Tl3OAt (P63/mmc)

The starting structure is a guess, made by putting other elements into another crystal's structure, with its cell estimated from like compounds, by learned potentials and a fit to DFT's volumes.

Method
We optimised the atoms and lattice with plane-wave HSE06 in our DFT code, keeping the symmetry. For comparison we relaxed it with r2SCAN (our DFT code), the machine-learned potential PET-MAD-S 1.6 and r2SCAN+D4 (our DFT code).

Computing times, on virtual CPUs of a shared AMD EPYC server
Method | k-points | One run
HSE06 (our DFT code) | 4×4×4 | 82 s on 8 CPUs
HSE06 (VASP) | 3×3×3 | not given
r2SCAN (our DFT code) | 4×4×4 | 51 s on 1 CPU
r2SCAN+D4 (our DFT code) | 4×4×4 | 34 s on 1 CPU
PET-MAD-S 1.6 | n/a | under 1 s on 1 CPU
One run is the wall time to compute the 10-atom cell from scratch, at fixed geometry with those k-points, plus any analysis of its bands, orbitals and charges, which differs between methods. Semilocal runs correct the energies, forces and stresses of HSE06 (VASP) for a coarse k-mesh, and a single run's time leaves them out.

Spin-orbit coupling is left out of the properties listed below, though the crystal holds Tl. Spin-orbit coupling splits the 6p bands of At by 2 eV or more, so the gaps, masses and densities of states of a method without it are rough.

Properties
Property | HSE06 | r2SCAN | PET-MAD-S 1.6 | r2SCAN+D4
Band gap (eV) | 1.78 | 1.51 | n/a | 1.45
Formation energy (eV/atom) | −0.654 | −0.742 | n/a | −0.745
Volume per atom (Å³) | 31.20 | 30.68 | 31.37 | 29.98
Bulk modulus (GPa) | n/a | n/a | 17 | n/a
Harmonic-mean electron mass (m_e) | n/a | 0.237 | n/a | 0.227
Harmonic-mean hole mass (m_e) | n/a | 0.40 | n/a | 0.37

In HSE06 the gap is direct. PBEsol in our DFT code disagrees on the band gap, giving 0.90 eV.

Stability
At 0 K, PBEsol in our DFT code finds no imaginary vibration at the zone centre.

Structure
data_Tl3OAt
_symmetry_space_group_name_H-M 'P63/mmc'
_symmetry_Int_Tables_number 194
_cell_length_a 7.436
_cell_length_b 7.436
_cell_length_c 6.514
_cell_angle_alpha 90
_cell_angle_beta 90
_cell_angle_gamma 120
loop_
_atom_site_label
_atom_site_fract_x
_atom_site_fract_y
_atom_site_fract_z
O1 0 0 0
Tl1 0.1548 0.3095 0.25
At1 0.6667 0.3333 0.25

Tl has 4 At at 3.72 to 3.99 and 2 O at 2.57 Å.